Relaxed structures: Pd4BiAs3

Films of Pd4BiAs3 were cut with (010) or (100) faces. Each has the bulk's composition, and bare surfaces. Indices refer to the conventional cell of the ordered crystal (Imm2). The in-plane lattice was held at the bulk's, and all atoms relaxed.

Pd4BiAs3 (Imm2), relaxed in PBEsol:
{"group": "Imm2", "cell": {"a": 3.874, "b": 11.988, "c": 6.198}, "sites": [["As", "2b", 0, 0.5, 0.3884], ["As", "4d", 0, 0.2897, 0.736], ["Bi", "2a", 0, 0, 0.4271], ["Pd", "4d", 0, 0.1245, 0.9985], ["Pd", "4d", 0, 0.3464, 0.1305]]}

The (010) surface of Pd4BiAs3 (Imm2), 12.0 Å film, relaxed in r2SCAN:
16
Lattice="3.8824 0 0 0 6.3349 0 0 0 24.0356" pbc="T T F"
As 0 1.722 6.507
Pd 0 5.71 7.312
Pd 1.941 2.977 7.587
Bi 1.941 0.514 8.888
As 0 3.887 8.936
Pd 1.941 3.148 10.531
Pd 0 5.463 10.868
As 0 1.631 11.565
As 1.941 4.799 12.471
Pd 1.941 2.295 13.168
Pd 0 6.315 13.504
As 1.941 0.719 15.099
Bi 0 3.681 15.147
Pd 0 6.145 16.448
Pd 1.941 2.543 16.724
As 1.941 4.889 17.529

The (010) surface of Pd4BiAs3 (Imm2), 12.0 Å film, relaxed in PBEsol:
16
Lattice="3.8743 0 0 0 6.1985 0 0 0 24.0356" pbc="T T F"
As 0 1.685 6.573
Pd 0 5.528 7.31
Pd 1.937 2.964 7.591
Bi 1.937 0.469 8.922
As 0 3.769 8.971
Pd 1.937 3.112 10.538
Pd 0 5.355 10.871
As 0 1.63 11.542
As 1.937 4.729 12.493
Pd 1.937 2.256 13.165
Pd 0 0.012 13.498
As 1.937 0.67 15.065
Bi 0 3.568 15.113
Pd 0 6.063 16.445
Pd 1.937 2.429 16.725
As 1.937 4.785 17.463

The (100) surface of Pd4BiAs3 (Imm2), 9.7 Å film, relaxed in r2SCAN:
40
Lattice="12.0152 0 0 0 6.3349 0 0 0 20.7486" pbc="T T F"
As 0 0.712 6.401
Bi 6.008 0.69 6.527
As 2.661 4.685 6.488
As 9.354 4.685 6.488
Pd 1.802 2.364 6.788
Pd 10.213 2.364 6.788
Pd 4.521 3.087 6.961
Pd 7.494 3.087 6.961
Bi 0 3.715 8.341
Pd 1.489 6.203 8.305
Pd 10.527 6.203 8.305
Pd 4.213 5.645 8.414
Pd 7.802 5.645 8.414
As 3.315 1.619 8.513
As 8.7 1.619 8.513
As 6.008 4.027 8.589
As 0 0.576 10.374
Bi 6.008 0.591 10.374
Pd 1.664 2.426 10.374
Pd 10.351 2.426 10.374
Pd 4.448 3.14 10.374
Pd 7.567 3.14 10.374
As 2.492 4.881 10.374
As 9.523 4.881 10.374
As 3.315 1.619 12.235
As 8.7 1.619 12.235
As 6.008 4.027 12.16
Pd 4.213 5.645 12.335
Pd 7.802 5.645 12.335
Bi 0 3.715 12.408
Pd 1.489 6.203 12.443
Pd 10.527 6.203 12.443
Pd 4.521 3.087 13.788
Pd 7.494 3.087 13.788
Pd 1.802 2.364 13.961
Pd 10.213 2.364 13.961
Bi 6.008 0.69 14.222
As 0 0.712 14.348
As 2.661 4.685 14.261
As 9.354 4.685 14.261

The (100) surface of Pd4BiAs3 (Imm2), 9.7 Å film, relaxed in PBEsol:
40
Lattice="11.9876 0 0 0 6.1985 0 0 0 20.7486" pbc="T T F"
As 0 0.717 6.397
As 2.661 4.625 6.492
As 9.326 4.625 6.492
Bi 5.994 0.611 6.598
Pd 1.84 2.313 6.77
Pd 10.147 2.313 6.77
Pd 4.532 3.036 6.93
Pd 7.456 3.036 6.93
Bi 0 3.596 8.326
Pd 1.48 6.103 8.308
Pd 10.508 6.103 8.308
As 3.335 1.604 8.525
As 8.653 1.604 8.525
Pd 4.173 5.484 8.478
Pd 7.815 5.484 8.478
As 5.994 3.91 8.609
As 0 0.495 10.374
Bi 5.994 0.6 10.374
Pd 1.649 2.321 10.374
Pd 10.339 2.321 10.374
Pd 4.386 3.116 10.374
Pd 7.602 3.116 10.374
As 2.423 4.779 10.374
As 9.565 4.779 10.374
As 5.994 3.91 12.139
As 3.335 1.604 12.224
As 8.653 1.604 12.224
Pd 4.173 5.484 12.27
Pd 7.815 5.484 12.27
Bi 0 3.596 12.423
Pd 1.48 6.103 12.44
Pd 10.508 6.103 12.44
Pd 4.532 3.036 13.819
Pd 7.456 3.036 13.819
Pd 1.84 2.313 13.979
Pd 10.147 2.313 13.979
Bi 5.994 0.611 14.151
As 2.661 4.625 14.257
As 9.326 4.625 14.257
As 0 0.717 14.352
